Relaxed structures from a DFT study of these cases:
- an O vacancy with added S near the interface of amorphous Al2O3 on amorphous InGaZnO4
- an O vacancy near the interface of amorphous Al2O3 on amorphous InGaZnO4

They can include metastable forms and reference structures, such as a clean host or a free molecule. Learned potentials proposed many of the starting structures, and made any amorphous part.

A periodic cell (Al52Ga20In20O157SZn20, charge +2), relaxed in r2SCAN:
270
Lattice="11 0 0 0 11 0 0 0 25.6374" pbc="T T T"
O 7.565 9.484 0.234
O 0.282 9.912 0.235
Ga 8.304 3.763 0.314
In 2.577 3.963 0.5
O 5.687 7.182 0.643
Zn 6.976 0.268 0.72
Zn 3.556 0.556 0.705
In 9.407 9.098 1.05
Ga 5.69 5.303 1.077
O 8.955 5.346 1.087
In 3.576 7.521 1.085
O 1.397 7.719 1.139
O 5.838 3.247 1.179
In 10.94 6.147 1.163
O 3.837 5.391 1.345
O 9.099 2.681 1.611
Zn 0.005 2.911 1.642
O 3.326 9.837 1.628
O 0.408 0.98 1.741
O 3.095 2.219 1.665
Zn 1.45 9.646 1.845
O 0.927 4.506 2.184
O 5.813 0.31 2.381
O 8.758 10.637 2.436
O 9.636 7.561 2.54
Ga 5.759 2.146 2.578
O 6.389 5.587 2.862
Zn 8.435 5.841 2.937
Ga 10.335 0.33 3.064
O 4.278 7.726 3.101
Ga 2.833 2.055 3.457
Zn 8.835 2.918 3.497
O 0.371 9.758 3.495
In 4.237 9.913 3.522
O 7.132 2.147 3.826
O 1.033 6.748 3.754
O 4.58 2.729 3.91
Zn 4.959 4.739 3.944
Ga 1.327 4.908 3.982
Ga 10.71 8.012 3.983
In 7.335 10.956 4.113
O 2.907 0.421 4.255
O 1.604 3.047 4.339
O 9.359 4.586 4.253
Zn 2.857 7.158 4.291
In 6.016 7.361 4.279
O 10.078 1.494 4.469
O 5.986 9.429 4.512
O 3.193 5.226 4.593
O 7.912 6.94 4.984
Zn 1.552 10.227 5.038
O 2.924 8.881 5.14
O 8.722 10.078 5.444
Ga 5.758 2.493 5.484
O 6.164 4.315 5.519
Zn 0.128 2.964 5.622
O 10.632 8.18 5.79
O 0.85 4.929 5.945
In 8.269 5.04 5.938
O 6.638 0.972 5.963
O 5.044 6.889 6.128
In 9.723 0.563 6.432
In 2.806 4.117 6.417
O 4.198 2.427 6.615
In 8.62 8.27 6.56
Zn 0.273 6.578 6.723
O 0.757 10.788 6.726
In 3.873 8.362 6.93
Zn 2.81 0.985 7.001
O 9.758 2.64 7.025
O 1.543 2.515 7.119
Zn 5.655 5.44 7.324
O 4.152 10.481 7.297
O 9.374 6.363 7.375
O 1.725 7.74 7.609
In 6.37 10.877 7.666
O 7.428 4.452 7.773
O 7.044 8.873 7.822
Ga 0.776 9.337 7.874
O 8.454 0.457 8.143
O 4.016 4.583 8.1
In 8.094 2.589 8.486
Ga 4.439 2.751 8.561
O 6.094 1.911 8.669
In 0.244 3.031 8.685
O 10.111 9.128 8.699
Zn 8.493 5.59 8.985
O 4.188 8.414 9.049
O 3.324 1.243 9.167
O 5.965 6.181 9.222
Ga 3.879 10.323 9.194
O 1.951 9.842 9.315
O 9.473 3.89 9.581
Zn 2.266 7.747 9.562
O 10.902 1.255 9.742
In 6.296 8.213 9.667
O 5.689 10.451 9.835
O 1.675 3.833 9.948
In 9.356 10.939 9.986
Zn 1.617 0.553 10.117
Ga 4.675 5.32 10.198
Ga 9.974 7.953 10.176
O 8.329 7.082 10.264
O 4.549 3.454 10.392
O 0.527 7.048 10.393
Zn 6.174 1.305 10.575
O 8.112 1.567 10.59
O 3.195 6.452 10.69
Ga 2.889 2.951 11.124
In 1.318 5.386 11.369
O 9.771 9.403 11.384
In 9.31 3 11.552
O 2.142 1.392 11.752
O 5.404 5.957 11.93
Zn 7.492 6.199 11.921
Ga 4.215 7.555 11.931
O 5.865 8.527 11.949
O 3.334 9.351 11.889
O 5.272 1.311 12.246
O 10.82 4.24 12.255
O 2.741 4.22 12.441
O 8.012 4.423 12.408
Zn 4.953 10.394 12.432
O 10.074 1.369 12.832
Ga 0.915 1.218 13.094
O 8.269 7.654 13.22
Ga 9.747 8.84 13.151
Zn 4.139 5.101 13.299
Ga 2.193 8.985 13.309
O 3.248 7.252 13.487
O 0.478 8.061 13.514
Ga 5.678 2.33 13.702
Ga 6.658 8.357 13.749
O 1.345 10.622 13.898
Al 0.073 4.006 13.954
O 6.271 10.124 14.048
O 7.486 2.257 14.114
Al 7.841 4.05 14.116
O 5.736 4.121 14.097
O 1.038 2.581 14.312
O 1.069 5.383 14.349
O 9.464 9.946 14.585
S 4.102 0.893 14.83
In 9.165 1.085 14.772
O 9.53 3.787 14.833
Al 0.624 6.968 14.929
O 3.009 9.114 15.084
O 7.518 5.483 15.153
O 5.684 7.453 15.17
O 3.96 5.649 15.308
Al 3.671 7.46 15.362
Al 5.731 5.412 15.48
Al 1.9 10.341 15.615
Al 6.115 10.784 15.655
O 2.704 0.986 15.807
Al 2.211 5.06 15.835
O 10.129 7.25 15.78
O 2.966 3.42 15.884
Al 1.393 2.49 16.075
O 1.959 6.876 16.102
Al 9.732 9.015 16.099
O 7.674 0.358 16.215
Al 8.524 6.512 16.276
O 8.07 8.334 16.319
O 10.551 1.788 16.368
O 0.419 9.721 16.4
O 0.65 4.17 16.552
Al 9.827 3.513 16.708
O 5.473 9.666 16.801
O 5.615 4.275 16.938
Al 6.423 8.119 16.984
O 8.026 2.829 17.23
Al 3.999 3.652 17.274
O 9.011 5.082 17.264
O 4.042 7.654 17.301
O 6.907 6.39 17.419
Al 7.273 4.405 17.634
O 2.706 10.315 17.598
Al 7.803 1.171 17.79
O 2.774 4.998 17.81
Al 4.121 9.316 17.87
O 1.534 2.314 17.968
Al 0.929 9.563 18.107
O 4.159 2.16 18.185
Al 2.717 6.796 18.19
Al 2.651 1.013 18.452
Al 1.102 4.221 18.461
O 6.377 0.535 18.637
O 10.324 3.394 18.57
O 1.433 7.964 18.566
O 10.174 9.057 18.562
O 9.276 0.748 18.718
Al 10.849 1.695 18.752
O 0.2 5.716 18.833
O 6.724 8.48 18.751
O 0.858 0.126 18.933
Al 9.488 4.996 19.216
Al 7.267 6.795 19.212
O 9.007 6.8 19.339
Al 10.74 7.393 19.271
O 7.503 4.705 19.371
Al 5.126 1.506 19.598
O 4.501 9.331 19.628
Al 9.446 10.251 19.681
O 3.461 6.682 19.846
Al 6.342 9.944 19.822
O 3.363 0.793 20.044
O 1.899 4.144 20.215
O 5.964 6.354 20.344
O 0.47 1.856 20.492
O 6.034 2.773 20.507
O 7.96 10.159 20.522
Al 4.833 7.704 20.698
Al 0.941 0.132 20.824
Al 6.187 4.596 20.805
O 5.595 0.318 20.935
O 9.804 4.687 20.948
O 2.026 9.703 20.888
Al 2.945 5.41 20.951
O 0.103 7.446 20.997
Al 3.744 10.318 21.077
O 10.391 10.351 21.129
O 6.175 8.752 21.441
Al 1.321 3.002 21.457
O 4.37 4.53 21.586
Al 0.066 5.762 21.825
Al 1.642 8.124 21.781
Al 6.624 1.627 21.88
O 3.63 8.265 21.973
O 1.857 6.237 22.079
Al 7.557 9.595 22.159
O 8.286 2.323 22.276
O 7.205 4.847 22.312
Al 8.883 4.183 22.4
O 2.695 2.432 22.491
O 0.993 0.406 22.604
O 0.485 3.986 22.63
O 3.862 10.901 22.826
Al 4.14 3.367 22.916
Al 10.571 10.2 22.929
O 6.987 0.083 23.047
O 9.031 9.054 23.014
O 5.609 2.392 23.149
O 9.799 5.926 23.098
Al 2.469 0.852 23.342
O 0.735 8.793 23.281
O 5.019 6.418 23.551
Al 4.157 7.897 23.619
Al 6.575 5.751 23.712
Al 9.277 7.44 23.784
Al 5.355 10.825 23.799
Al 8.726 1.731 23.906
O 9.99 0.518 24.224
O 9.336 3.544 24.206
O 7.576 7.149 24.207
O 5.373 9.104 24.244
Al 0.122 3.946 24.328
O 4.052 3.484 24.684
O 2.837 8.041 24.753
O 2.158 0.549 25.004
Al 5.715 2.658 25.033
Al 1.05 8.379 25.023
O 6.689 4.601 25.094
O 7.512 1.969 25.2
O 1.003 5.169 25.21
O 10.26 7.659 25.249
Al 6.566 8.219 25.213
O 5.211 0.817 25.271
O 0.598 2.588 25.345
Al 0.448 0.752 25.516

A periodic cell (Al52Ga20In20O157SZn20), relaxed in r2SCAN:
270
Lattice="11 0 0 0 11 0 0 0 25.6374" pbc="T T T"
O 7.563 9.481 0.226
O 0.282 9.916 0.233
Ga 8.296 3.75 0.307
In 2.565 3.954 0.485
Zn 6.928 0.254 0.661
Zn 3.543 0.547 0.68
O 5.71 7.189 0.674
In 9.406 9.094 1.046
Ga 5.687 5.299 1.076
O 8.962 5.323 1.102
In 3.579 7.514 1.068
O 1.39 7.717 1.131
O 5.82 3.222 1.168
In 10.939 6.144 1.165
O 3.832 5.389 1.309
O 3.08 2.21 1.639
O 9.082 2.656 1.598
Zn 10.987 2.896 1.63
O 3.347 9.813 1.586
O 0.408 0.973 1.734
Zn 1.47 9.645 1.831
O 0.921 4.478 2.179
O 5.825 0.284 2.346
O 9.649 7.545 2.532
O 8.805 10.597 2.464
Ga 5.794 2.116 2.567
O 6.393 5.546 2.862
Zn 8.448 5.816 2.959
Ga 10.378 0.303 3.085
O 4.298 7.702 3.082
Ga 2.846 2.026 3.432
Zn 8.855 2.879 3.495
O 0.414 9.734 3.494
In 4.277 9.882 3.479
O 1.065 6.725 3.713
O 7.162 2.094 3.811
O 4.599 2.681 3.894
Zn 4.995 4.69 3.971
Ga 1.345 4.882 3.964
Ga 10.745 7.988 3.959
In 7.382 10.92 4.112
O 2.91 0.363 4.154
O 1.639 3.016 4.349
O 9.369 4.542 4.258
Zn 2.885 7.125 4.279
In 6.032 7.323 4.278
O 10.109 1.468 4.484
O 6.03 9.389 4.458
O 3.215 5.193 4.555
O 7.933 6.886 4.97
Zn 1.608 10.193 5.042
O 2.972 8.845 5.126
Ga 5.736 2.427 5.496
O 6.187 4.236 5.528
O 8.766 10.066 5.468
Zn 0.12 2.959 5.626
O 10.656 8.135 5.759
O 6.617 0.9 5.93
O 0.862 4.912 5.9
In 8.281 4.988 5.954
O 5.063 6.839 6.119
In 2.806 4.048 6.365
In 9.773 0.54 6.481
O 4.173 2.339 6.595
In 8.666 8.23 6.557
Zn 0.309 6.555 6.718
O 0.824 10.753 6.73
In 3.899 8.323 6.93
O 9.737 2.631 7.024
Zn 2.768 0.942 7.093
O 1.516 2.501 7.126
O 4.14 10.433 7.301
Zn 5.657 5.415 7.373
O 9.42 6.306 7.357
O 1.75 7.72 7.6
In 6.392 10.821 7.646
O 7.441 4.447 7.797
O 7.041 8.794 7.754
Ga 0.822 9.326 7.919
O 3.998 4.535 8.005
O 8.458 0.42 8.152
In 8.087 2.563 8.515
Ga 4.448 2.737 8.544
O 6.095 1.882 8.647
In 0.248 3.004 8.725
O 10.132 9.085 8.652
Zn 8.568 5.54 8.998
O 4.208 8.364 9.042
O 3.344 1.194 9.166
Ga 3.924 10.27 9.213
O 5.933 6.132 9.269
O 1.988 9.778 9.374
O 10.98 1.103 9.535
O 9.478 3.829 9.619
Zn 2.289 7.676 9.554
In 6.327 8.173 9.644
O 5.767 10.386 9.736
O 1.676 3.806 9.979
In 9.377 10.943 10.016
Ga 9.998 7.93 10.147
Zn 1.655 0.504 10.165
O 8.351 7.076 10.192
O 4.521 3.468 10.335
Ga 4.682 5.318 10.319
O 0.526 6.983 10.354
Zn 6.181 1.179 10.562
O 8.121 1.552 10.584
O 3.196 6.476 10.758
Ga 2.924 2.923 11.135
O 9.81 9.383 11.346
In 1.321 5.361 11.419
In 9.222 2.997 11.662
O 2.167 1.376 11.766
Zn 7.434 6.301 11.881
O 6.031 8.25 11.859
O 5.332 5.841 12.031
Ga 4.269 7.566 12.008
O 3.51 9.459 12.027
O 5.252 1.435 12.156
O 10.805 4.218 12.273
O 8.02 4.558 12.369
O 2.739 4.17 12.458
O 10.132 1.303 12.747
Zn 4.674 10.746 12.991
Ga 0.956 1.256 13.136
Ga 9.788 8.86 13.133
O 8.357 7.65 13.215
Zn 4.162 4.935 13.37
Ga 2.254 9.049 13.367
O 3.223 7.322 13.509
O 0.523 8.122 13.491
Ga 5.868 2.256 13.695
Ga 6.712 8.313 13.7
O 7.719 2.316 13.839
O 1.444 10.69 13.945
Al 0.038 4.063 13.99
O 6.36 10.049 13.995
O 5.858 4.091 14.143
Al 7.832 4.154 14.078
O 1.069 5.43 14.322
O 0.927 2.601 14.358
O 9.507 9.972 14.556
In 9.233 1.111 14.749
O 9.494 3.927 14.846
Al 0.644 7.026 14.904
S 4.573 1.158 15.079
O 7.513 5.572 15.145
O 5.686 7.447 15.142
O 3.075 9.193 15.127
O 3.945 5.641 15.264
Al 3.678 7.485 15.358
Al 5.729 5.453 15.458
Al 6.22 10.775 15.598
O 10.13 7.252 15.729
Al 1.912 10.404 15.703
Al 2.153 5.086 15.847
O 2.844 3.438 15.881
O 1.971 6.92 16.078
Al 9.754 9.023 16.063
O 7.767 0.367 16.191
Al 1.249 2.504 16.156
Al 8.538 6.543 16.256
O 8.095 8.355 16.315
O 2.043 0.972 16.387
O 10.399 1.895 16.401
O 0.426 9.62 16.395
O 0.562 4.245 16.566
Al 9.742 3.588 16.728
O 5.528 9.667 16.766
O 5.562 4.37 16.941
Al 6.451 8.138 16.975
O 7.919 2.893 17.203
Al 3.957 3.678 17.199
O 8.957 5.145 17.293
O 4.082 7.633 17.301
O 6.897 6.437 17.448
Al 7.21 4.472 17.645
O 2.708 10.144 17.684
Al 7.792 1.221 17.753
O 2.728 5.047 17.797
Al 4.185 9.303 17.849
O 4.121 2.224 18.126
Al 0.947 9.549 18.112
Al 2.542 1.04 18.193
O 1.429 2.502 18.157
Al 2.725 6.826 18.192
Al 1.06 4.271 18.484
O 6.362 0.572 18.614
O 10.185 3.439 18.6
O 1.391 7.925 18.591
O 10.167 9.067 18.596
O 9.233 0.802 18.736
Al 10.803 1.772 18.794
O 6.737 8.531 18.753
O 0.807 0.161 18.889
O 0.13 5.73 18.88
Al 9.435 5.021 19.247
Al 7.246 6.847 19.23
Al 10.71 7.414 19.302
O 7.456 4.736 19.39
O 8.971 6.829 19.419
Al 5.049 1.552 19.513
O 4.523 9.341 19.632
Al 9.436 10.292 19.659
Al 6.338 10.002 19.797
O 3.299 0.82 19.891
O 3.452 6.71 19.855
O 1.857 4.219 20.265
O 5.948 6.401 20.37
O 0.396 1.871 20.543
O 5.969 2.806 20.485
O 7.946 10.215 20.522
Al 4.814 7.752 20.703
Al 0.937 0.152 20.77
Al 6.155 4.63 20.795
O 5.534 0.364 20.894
O 2.034 9.72 20.874
O 9.774 4.699 20.978
Al 2.927 5.457 20.975
O 0.095 7.457 21.03
Al 3.726 10.428 20.966
O 10.389 10.355 21.11
Al 1.304 3.019 21.446
O 6.165 8.786 21.466
O 4.354 4.576 21.61
Al 6.578 1.656 21.829
Al 0.06 5.763 21.833
Al 1.649 8.137 21.78
O 3.605 8.213 21.99
O 1.841 6.255 22.123
Al 7.56 9.615 22.141
O 8.247 2.334 22.257
O 7.178 4.856 22.318
Al 8.85 4.179 22.399
O 2.689 2.431 22.468
O 0.987 0.401 22.581
O 0.482 3.987 22.643
O 3.846 10.903 22.772
Al 4.122 3.377 22.899
Al 10.576 10.209 22.896
O 6.967 0.101 23.022
O 9.025 9.065 23.005
O 5.592 2.406 23.133
O 9.802 5.924 23.128
Al 2.458 0.848 23.31
O 0.732 8.809 23.284
O 5.013 6.418 23.64
Al 4.141 7.891 23.622
Al 6.572 5.753 23.723
Al 5.331 10.814 23.748
Al 9.275 7.452 23.773
Al 8.689 1.712 23.875
O 9.975 0.52 24.206
O 9.31 3.532 24.199
O 7.576 7.153 24.207
Al 0.094 3.951 24.324
O 5.353 9.108 24.252
O 4.036 3.479 24.672
O 2.825 8.047 24.758
O 2.146 0.555 24.978
Al 5.693 2.647 25.014
Al 1.041 8.384 25.017
O 6.692 4.602 25.107
O 5.185 0.807 25.229
O 7.488 1.956 25.183
O 0.988 5.162 25.217
O 10.251 7.666 25.248
Al 6.555 8.216 25.206
O 0.575 2.588 25.339
Al 0.435 0.751 25.497

A periodic cell (Al52Ga20In20O157SZn20, charge +2), relaxed in r2SCAN:
270
Lattice="11 0 0 0 11 0 0 0 25.6374" pbc="T T T"
O 7.593 9.488 0.232
O 0.303 9.913 0.235
Ga 8.317 3.771 0.32
In 2.59 3.95 0.508
O 5.692 7.181 0.618
Zn 7.012 0.27 0.737
Zn 3.586 0.543 0.7
Ga 5.701 5.303 1.077
O 8.968 5.352 1.093
In 3.585 7.516 1.078
O 1.412 7.718 1.136
In 9.43 9.097 1.053
O 5.869 3.245 1.188
In 10.959 6.146 1.178
O 3.849 5.386 1.341
O 9.11 2.68 1.611
Zn 0.011 2.902 1.644
O 3.344 9.823 1.615
O 0.42 0.975 1.744
O 3.109 2.206 1.661
Zn 1.468 9.645 1.851
O 0.944 4.487 2.184
O 5.822 0.299 2.378
O 8.765 10.642 2.424
O 9.641 7.561 2.537
Ga 5.77 2.134 2.582
O 6.384 5.579 2.861
Zn 8.437 5.841 2.945
Ga 10.344 0.321 3.067
O 4.273 7.707 3.096
Ga 2.825 2.03 3.451
Zn 8.839 2.898 3.499
O 0.375 9.745 3.494
In 4.24 9.89 3.519
O 1.019 6.721 3.736
O 7.14 2.126 3.833
O 4.573 2.701 3.905
Zn 4.943 4.718 3.933
Ga 1.316 4.879 3.989
Ga 10.713 8.002 3.984
In 7.334 10.94 4.112
O 2.893 0.384 4.219
O 9.36 4.57 4.244
Zn 2.845 7.129 4.272
In 6.006 7.337 4.28
O 1.603 3.015 4.355
O 10.083 1.477 4.473
O 5.99 9.403 4.499
O 3.179 5.2 4.595
O 7.907 6.907 4.966
Zn 1.557 10.207 5.048
O 2.909 8.843 5.137
O 8.728 10.053 5.425
Ga 5.717 2.462 5.492
O 6.136 4.282 5.504
Zn 0.122 2.938 5.65
O 10.623 8.152 5.792
O 0.834 4.904 5.935
In 8.255 5.001 5.923
O 6.587 0.933 5.955
O 5.032 6.854 6.119
In 9.722 0.538 6.429
In 2.782 4.082 6.423
In 8.608 8.241 6.543
O 4.154 2.387 6.617
Zn 0.24 6.538 6.723
O 0.758 10.752 6.742
In 3.839 8.305 6.932
O 9.739 2.608 7.03
Zn 2.756 0.943 7.06
O 1.508 2.509 7.166
Zn 5.641 5.389 7.297
O 4.114 10.412 7.309
O 9.347 6.322 7.363
O 1.689 7.686 7.618
O 7.403 4.396 7.739
In 6.317 10.828 7.655
O 7.025 8.829 7.792
Ga 0.755 9.293 7.891
O 8.417 0.408 8.107
O 4.006 4.542 8.109
In 8.052 2.532 8.461
Ga 4.391 2.693 8.574
O 6.05 1.866 8.673
In 0.211 3.044 8.743
O 10.088 9.068 8.711
Zn 8.461 5.529 8.964
O 4.153 8.327 9.049
O 3.282 1.171 9.126
O 5.95 6.115 9.197
Ga 3.836 10.231 9.218
O 1.91 9.782 9.34
O 9.386 3.825 9.585
Zn 2.198 7.622 9.557
In 6.282 8.143 9.624
O 10.856 1.222 9.743
O 5.66 10.378 9.809
In 9.32 10.872 9.942
O 1.626 3.946 9.954
Zn 1.587 0.528 10.101
Ga 4.612 5.266 10.124
O 8.296 7.016 10.249
Ga 9.932 7.909 10.214
O 4.476 3.405 10.402
O 0.474 7 10.472
Zn 6.095 1.238 10.568
O 8.039 1.451 10.572
O 3.16 6.375 10.68
Ga 2.777 3.022 11.121
O 9.664 9.375 11.38
In 9.247 2.825 11.531
In 1.178 5.387 11.604
O 2.125 1.415 11.704
Ga 4.185 7.497 11.848
O 3.369 9.329 11.821
O 5.408 5.898 11.899
Zn 7.512 6.071 11.878
O 5.857 8.452 11.899
O 10.925 3.752 12.161
O 5.232 1.173 12.26
O 8.052 4.319 12.422
Zn 5.056 10.275 12.422
O 2.692 4.201 12.521
O 10.047 1.216 12.866
Ga 0.904 1.268 13.046
Zn 4.203 4.994 13.229
O 8.311 7.555 13.198
Ga 9.689 8.884 13.171
Ga 2.179 9.001 13.214
O 3.197 7.228 13.382
O 0.439 8.206 13.494
Ga 6.65 8.181 13.635
Ga 5.66 2.11 13.747
O 0.507 5.571 13.81
O 1.403 10.658 13.794
Al 10.979 3.934 13.906
Al 7.779 3.931 14.112
O 5.737 3.99 14.071
O 6.479 9.959 14.061
O 7.454 2.127 14.196
O 1.01 2.572 14.342
O 9.407 9.916 14.67
In 9.278 1.129 14.832
O 9.475 3.619 14.84
Al 0.483 6.975 14.79
O 3.113 9.156 14.976
O 7.522 5.454 15.073
O 5.651 7.362 15.097
Al 3.62 7.432 15.177
O 3.98 5.627 15.29
Al 5.738 5.352 15.406
S 4.425 1.088 15.486
Al 1.994 10.392 15.47
O 2.737 1.045 15.58
Al 7.019 10.012 15.721
O 1.924 6.85 15.775
O 10.073 7.33 15.83
O 2.996 3.46 15.993
Al 1.423 2.55 16.085
Al 2.372 5.121 16.105
Al 8.474 6.527 16.204
Al 9.806 9.089 16.249
O 7.894 8.425 16.254
O 0.539 9.793 16.326
O 8.064 0.217 16.393
O 0.678 4.261 16.388
O 10.649 1.818 16.487
Al 9.88 3.546 16.705
O 5.628 9.641 16.744
Al 4.428 2.992 16.82
O 5.731 4.141 16.815
Al 6.179 7.939 17.031
O 9.012 5.099 17.196
O 8.08 2.799 17.259
O 4.107 7.729 17.315
O 6.891 6.326 17.377
Al 7.325 4.377 17.607
O 2.803 10.428 17.568
Al 4.244 9.464 17.804
Al 7.882 1.167 17.868
O 2.615 5.265 17.87
O 1.601 2.404 17.994
Al 1.051 9.642 18.016
O 4.209 2.089 18.274
Al 2.839 6.929 18.347
O 10.173 9.125 18.367
O 10.389 3.472 18.541
Al 1.167 4.324 18.513
O 1.464 8.026 18.507
Al 2.663 1.068 18.551
O 6.436 0.517 18.661
Al 10.906 1.756 18.694
O 9.341 0.828 18.822
O 0.165 5.764 18.824
O 6.654 8.39 18.759
O 0.914 0.159 18.907
Al 9.511 5.04 19.2
Al 7.278 6.753 19.213
Al 10.756 7.436 19.206
O 7.535 4.731 19.343
O 9.012 6.859 19.283
O 4.534 9.393 19.608
Al 9.506 10.274 19.645
Al 5.178 1.477 19.66
Al 6.377 9.921 19.814
O 3.523 6.75 19.961
O 3.366 0.807 20.146
O 1.904 4.219 20.265
O 5.999 6.335 20.378
O 0.526 1.885 20.464
O 6.089 2.776 20.522
O 8.02 10.078 20.467
Al 4.913 7.724 20.747
Al 0.984 0.16 20.807
Al 6.209 4.587 20.827
O 9.809 4.726 20.931
O 0.134 7.479 20.938
O 2.03 9.7 20.865
O 5.675 0.316 20.964
Al 2.983 5.438 21.016
Al 3.746 10.28 21.108
O 10.443 10.344 21.096
Al 1.335 3.027 21.468
O 6.226 8.762 21.453
O 4.396 4.522 21.612
Al 0.078 5.796 21.796
Al 1.645 8.153 21.775
Al 6.681 1.639 21.898
O 3.683 8.364 21.978
O 1.868 6.29 22.102
Al 7.613 9.611 22.141
O 8.335 2.339 22.283
O 7.234 4.846 22.324
Al 8.925 4.208 22.407
O 2.696 2.463 22.521
O 1.021 0.419 22.587
O 0.47 4.005 22.626
O 3.894 10.931 22.836
Al 4.167 3.354 22.933
Al 10.605 10.216 22.913
O 9.073 9.069 23.004
O 7.052 0.092 23.052
O 9.817 5.96 23.073
O 5.638 2.38 23.158
Al 2.491 0.866 23.344
O 0.756 8.809 23.276
O 5.046 6.466 23.486
Al 4.183 7.944 23.624
Al 6.588 5.769 23.708
Al 9.296 7.458 23.785
Al 5.399 10.854 23.792
Al 8.763 1.746 23.915
O 10.027 0.529 24.216
O 9.36 3.569 24.219
O 7.596 7.163 24.204
Al 0.146 3.953 24.335
O 5.401 9.134 24.252
O 4.082 3.485 24.696
O 2.853 8.049 24.747
O 2.178 0.548 25.002
Al 5.744 2.661 25.046
Al 1.066 8.382 25.022
O 6.693 4.615 25.093
O 7.541 1.981 25.2
O 1.026 5.174 25.217
O 10.283 7.661 25.246
Al 6.587 8.233 25.214
O 5.247 0.825 25.279
O 0.622 2.59 25.346
Al 0.472 0.751 25.52
